Orthorhombic RbScGaF7 from first principles

RbScGaF7 was modelled from RbSc2F7 (Cmmm; itself a constructed crystal) by replacing 50% of the Sc by Ga in an ordered pattern, then rearranging the Ga and Sc atoms into a pattern of space group Imma.

r2SCAN: meta-GGA DFT (VASP), gave the structure
G0W0@r2SCAN: many-body GW (VASP), at the r2SCAN geometry
PBEsol: plane-wave DFT (VASP), relaxed for itself

Computing times, on virtual CPUs of a shared AMD EPYC server
Method | k-points | One run
r2SCAN (VASP) | 4×4×4 | 4.4 min on 16 CPUs
PBEsol (VASP) | 4×4×4 | 2.8 min on 8 CPUs
SCAN (VASP) | 4×4×4 | 8.6 min on 8 CPUs
mBEEF (VASP) | 4×4×4 | 6.9 min on 8 CPUs
HSE06 (VASP) | 3×3×3 | 35 min on 16 CPUs
G0W0@r2SCAN (VASP) | 2×2×2 | 25 min on 16 CPUs
evGW0@r2SCAN (VASP) | 2×2×2 | 27 min on 16 CPUs
One run is the wall time to compute the 20-atom cell from scratch, at fixed geometry with those k-points, plus any analysis of its bands, orbitals and charges, which differs between methods.

A machine-learned potential finds that this structure, once disturbed, distorts and gains at least 22 meV per atom. The G0W0@r2SCAN gap is rough, as its basis and k-mesh aren't fully converged. Optical values are for the mean permittivity over polarisations, from direct transitions, broadened by 0.1 eV or more, and lack excitons, local fields and phonons. They have a k-mesh of their own (6×6×6), which can leave them a few per cent off. For G0W0@r2SCAN they come from the transitions of r2SCAN, all moved by the difference between the direct gaps, which can jump by a few tenths of an eV where that gap changes its k-point or its bands. The onset of absorption is not the band gap. In tests on known crystals, it was typically 23% too low in PBEsol and 8% too low in r2SCAN.

Property | Method and value
Band gap (eV) | r2SCAN gives 6.01, G0W0@r2SCAN gives 9.21, PBEsol gives 5.11
Formation energy (eV/atom) | r2SCAN gives −3.477, PBEsol gives −3.206
Volume per atom (Å³) | r2SCAN gives 13.42, PBEsol gives 13.37
Onset of strong absorption (10 per μm), in eV | r2SCAN gives 7.09, G0W0@r2SCAN gives 10.01, PBEsol gives 6.15

In r2SCAN the gap is direct in this ordered cell; the valence edge is mainly F p. The self-consistent evGW0@r2SCAN in the program VASP gives a band gap of 9.80 eV.

At 0 K, the machine-learned potential SevenNet-l3i5+D3(BJ) finds almost no stiffness against one strain. In r2SCAN another ordering, of space group Immm, lies 3 meV/atom lower.

The crystal is orthorhombic, Imma (No. 74), with a = 6.368 Å, b = 7.906 Å, c = 10.659 Å. Its sites are F 4e (0, 1/4, 0.0081), 8h (0, 0.010, 0.1978), 8i (0.188, 1/4, 0.6462), 8i (0.308, 1/4, 0.1496); Ga 4e (0, 1/4, 0.1939); Sc 4e (0, 3/4, 0.1873); Rb 4b (0, 0, 1/2).